Relaxed structures: I-42m Ag2BaGeS4(001) on Cmce P(010)

2 cells of Ag2BaGeS4(001) on 6 of P(010), with [100] along [100]; the film is strained by −1.3% and −3.5% in the plane and +3.7% along its normal. The learned potential PET-MAD placed the film on the substrate, for up to three pairs of terminations. DFT then relaxed up to 6 Å on each side of the interface, with the rest of the substrate held and the rest of the film rigid, and the same atoms of each slab alone.

The interface (24 Ag, 12 Ba, 12 Ge, 120 P and 48 S atoms), relaxed in r2SCAN+rVV10:
216
Lattice="6.5743 0 0 0 13.451 0 0 0 64" pbc="T T F"
P 3.279 0.436 7.059
P 6.566 0.436 7.059
P 1.636 1.893 7.066
P 4.923 1.893 7.066
P 3.279 4.92 7.059
P 6.566 4.92 7.059
P 1.636 6.376 7.066
P 4.923 6.376 7.066
P 3.279 9.404 7.059
P 6.566 9.404 7.059
P 1.636 10.86 7.066
P 4.923 10.86 7.066
P 1.636 2.674 9.156
P 4.923 2.674 9.156
P 3.278 4.137 9.152
P 6.565 4.137 9.152
P 1.636 7.158 9.156
P 4.923 7.158 9.156
P 3.278 8.621 9.152
P 6.565 8.621 9.152
P 1.636 11.642 9.156
P 4.923 11.642 9.156
P 3.278 13.105 9.152
P 6.565 13.105 9.152
P 1.644 0.387 12.372
P 4.931 0.387 12.372
P 0 1.855 12.372
P 3.287 1.855 12.372
P 1.644 4.871 12.372
P 4.931 4.871 12.372
P 0 6.339 12.372
P 3.287 6.339 12.372
P 1.644 9.354 12.372
P 4.931 9.354 12.372
P 0 10.822 12.372
P 3.287 10.822 12.372
P 0 2.629 14.483
P 3.287 2.629 14.483
P 1.644 4.097 14.483
P 4.931 4.097 14.483
P 0 7.112 14.483
P 3.287 7.112 14.483
P 1.644 8.58 14.483
P 4.931 8.58 14.483
P 0 11.596 14.483
P 3.287 11.596 14.483
P 1.644 13.064 14.483
P 4.931 13.064 14.483
P 0 0.387 17.701
P 3.287 0.387 17.701
P 1.644 1.855 17.701
P 4.931 1.855 17.701
P 0 4.871 17.701
P 3.287 4.871 17.701
P 1.644 6.339 17.701
P 4.931 6.339 17.701
P 0 9.354 17.701
P 3.287 9.354 17.701
P 1.644 10.822 17.701
P 4.931 10.822 17.701
P 1.644 2.629 19.812
P 4.931 2.629 19.812
P 0 4.097 19.812
P 3.287 4.097 19.812
P 1.644 7.112 19.812
P 4.931 7.112 19.812
P 0 8.58 19.812
P 3.287 8.58 19.812
P 1.644 11.596 19.812
P 4.931 11.596 19.812
P 0 13.064 19.812
P 3.287 13.064 19.812
P 1.644 0.387 23.031
P 4.931 0.387 23.031
P 0 1.855 23.031
P 3.287 1.855 23.031
P 1.644 4.871 23.031
P 4.931 4.871 23.031
P 0 6.339 23.031
P 3.287 6.339 23.031
P 1.644 9.354 23.031
P 4.931 9.354 23.031
P 0 10.822 23.031
P 3.287 10.822 23.031
P 0 2.629 25.142
P 3.287 2.629 25.142
P 1.644 4.097 25.142
P 4.931 4.097 25.142
P 0 7.112 25.142
P 3.287 7.112 25.142
P 1.644 8.58 25.142
P 4.931 8.58 25.142
P 0 11.596 25.142
P 3.287 11.596 25.142
P 1.644 13.064 25.142
P 4.931 13.064 25.142
P 0.004 0.379 28.239
P 3.298 0.386 28.333
P 1.65 1.863 28.297
P 4.94 1.86 28.336
P 1.654 10.766 28.322
P 0.014 4.84 28.423
P 3.293 4.834 28.408
P 1.653 6.311 28.448
P 4.942 6.309 28.376
P 0.014 9.29 28.39
P 3.299 9.293 28.357
P 4.944 10.765 28.378
P 1.654 2.521 30.449
P 1.645 11.599 30.415
P 0.019 13.084 30.353
P 4.937 2.54 30.491
P 0.011 4.008 30.52
P 3.297 4.014 30.505
P 4.931 7.081 30.48
P 3.312 8.575 30.486
P 6.573 8.571 30.529
P 4.95 11.611 30.471
P 3.289 13.067 30.454
P 1.664 7.106 30.556
Ag 0.67 5.147 32.969
S 5.992 7.169 33.55
Ag 0.746 11.86 33.481
S 6.037 0.437 33.564
S 2.038 3.185 33.575
S 2.017 9.829 33.567
Ge 0.744 1.812 34.735
Ge 0.732 8.48 34.755
Ba 4.024 5.155 34.991
Ba 4.033 11.861 34.993
S 2.011 0.55 36.067
S 6.053 3.047 36.081
S 1.987 7.232 36.1
S 6.053 9.743 36.101
Ag 0.746 11.88 36.712
Ag 0.735 5.132 36.853
Ag 4.004 8.512 36.945
Ag 4.047 1.772 36.95
S 2.763 3.854 37.75
S 5.293 6.43 37.749
S 2.743 10.602 37.743
S 5.31 13.138 37.744
Ba 0.741 1.779 39.013
Ge 4.027 5.143 39.012
Ba 0.741 8.505 39.013
Ge 4.027 11.869 39.012
S 5.286 3.859 40.286
S 2.77 6.431 40.286
S 5.286 10.584 40.286
S 2.77 13.156 40.286
Ag 4.032 1.781 41.091
Ag 0.744 5.139 41.087
Ag 4.032 8.507 41.091
Ag 0.744 11.864 41.087
S 6.058 0.49 41.89
S 2 3.063 41.886
S 6.058 7.215 41.89
S 2 9.788 41.886
Ge 0.74 1.78 43.161
Ba 4.028 5.142 43.161
Ge 0.74 8.506 43.161
Ba 4.028 11.867 43.161
S 1.999 0.496 44.435
S 6.057 3.068 44.434
S 1.999 7.221 44.435
S 6.057 9.793 44.434
Ag 4.031 1.776 45.236
Ag 0.745 5.144 45.24
Ag 4.031 8.502 45.236
Ag 0.745 11.87 45.24
S 2.771 3.852 46.039
S 5.287 6.425 46.035
S 2.771 10.578 46.039
S 5.287 13.151 46.035
Ba 0.741 1.779 47.31
Ge 4.027 5.143 47.31
Ba 0.741 8.505 47.31
Ge 4.027 11.869 47.31
S 5.286 3.859 48.584
S 2.77 6.431 48.583
S 5.286 10.584 48.584
S 2.77 13.156 48.583
Ag 4.032 1.781 49.388
Ag 0.744 5.139 49.385
Ag 4.032 8.507 49.388
Ag 0.744 11.864 49.385
S 6.058 0.49 50.188
S 2 3.063 50.184
S 6.058 7.215 50.188
S 2 9.788 50.184
Ge 0.74 1.78 51.459
Ba 4.028 5.142 51.459
Ge 0.74 8.506 51.459
Ba 4.028 11.867 51.459
S 2.021 0.501 52.71
S 6.035 3.062 52.709
S 2.021 7.226 52.71
S 6.035 9.788 52.709
Ag 0.739 5.148 53.545
Ag 0.739 11.874 53.545
Ag 4.029 1.778 53.686
Ag 4.029 8.503 53.686
S 2.767 3.906 54.397
S 5.29 6.379 54.407
S 2.767 10.632 54.397
S 5.29 13.104 54.407
Ba 0.739 1.783 55.438
Ba 0.739 8.509 55.438
Ge 4.025 5.14 55.77
Ge 4.025 11.866 55.77
Ag 4.023 1.776 56.904
Ag 4.023 8.502 56.904
S 5.293 3.778 56.968
S 2.754 6.501 56.965
S 5.293 10.503 56.968
S 2.754 13.227 56.965

The strained slab of I-42m Ag2BaGeS4(001) alone (24 Ag, 12 Ba, 12 Ge and 48 S atoms), relaxed in r2SCAN+rVV10:
96
Lattice="6.5743 0 0 0 13.451 0 0 0 38.4" pbc="T T F"
S 6.037 0.426 7.47
S 2.014 3.144 7.468
Ag 0.74 5.15 7.549
S 6.035 7.152 7.472
S 2.016 9.868 7.47
Ag 0.742 11.874 7.549
Ge 0.743 1.781 8.66
Ge 0.743 8.507 8.662
Ba 4.035 5.134 8.981
Ba 4.036 11.86 8.981
S 2.004 0.536 10.025
S 6.068 3.016 10.045
S 2.003 7.261 10.027
S 6.069 9.742 10.047
Ag 0.748 5.143 10.73
Ag 0.75 11.87 10.73
Ag 4.031 1.775 10.897
Ag 4.031 8.5 10.893
S 2.757 3.861 11.716
S 5.31 6.416 11.715
S 2.757 10.587 11.716
S 5.31 13.142 11.715
Ba 0.75 1.773 12.98
Ge 4.036 5.136 12.979
Ba 0.75 8.498 12.98
Ge 4.036 11.862 12.979
S 5.295 3.852 14.254
S 2.78 6.424 14.253
S 5.295 10.578 14.254
S 2.78 13.149 14.253
Ag 4.041 1.775 15.058
Ag 0.753 5.132 15.054
Ag 4.041 8.5 15.058
Ag 0.753 11.858 15.054
S 6.067 0.483 15.857
S 2.009 3.056 15.853
S 6.067 7.209 15.857
S 2.009 9.781 15.853
Ge 0.749 1.774 17.128
Ba 4.037 5.135 17.128
Ge 0.749 8.499 17.128
Ba 4.037 11.861 17.128
S 2.008 0.489 18.402
S 6.067 3.061 18.401
S 2.008 7.215 18.402
S 6.067 9.787 18.401
Ag 4.04 1.769 19.203
Ag 0.754 5.137 19.207
Ag 4.04 8.495 19.203
Ag 0.754 11.863 19.207
S 2.78 3.846 20.006
S 5.296 6.419 20.002
S 2.78 10.571 20.006
S 5.296 13.144 20.002
Ba 0.75 1.773 21.277
Ge 4.036 5.136 21.277
Ba 0.75 8.498 21.277
Ge 4.036 11.862 21.277
S 5.295 3.852 22.551
S 2.78 6.424 22.55
S 5.295 10.578 22.551
S 2.78 13.149 22.55
Ag 4.041 1.775 23.355
Ag 0.753 5.132 23.352
Ag 4.041 8.5 23.355
Ag 0.753 11.858 23.352
S 6.067 0.483 24.155
S 2.009 3.056 24.151
S 6.067 7.209 24.155
S 2.009 9.781 24.151
Ge 0.749 1.774 25.425
Ba 4.037 5.135 25.426
Ge 0.749 8.499 25.425
Ba 4.037 11.861 25.426
S 2.03 0.494 26.677
S 6.044 3.056 26.676
S 2.03 7.22 26.677
S 6.044 9.781 26.676
Ag 0.748 5.141 27.512
Ag 0.748 11.867 27.512
Ag 4.038 1.771 27.653
Ag 4.038 8.497 27.653
S 2.776 3.899 28.364
S 5.299 6.372 28.374
S 2.776 10.625 28.364
S 5.299 13.098 28.374
Ba 0.748 1.777 29.405
Ba 0.748 8.502 29.405
Ge 4.035 5.133 29.737
Ge 4.035 11.859 29.737
Ag 4.032 1.769 30.871
S 5.302 3.771 30.935
S 2.763 6.495 30.932
Ag 4.032 8.495 30.871
S 5.302 10.497 30.935
S 2.763 13.22 30.932
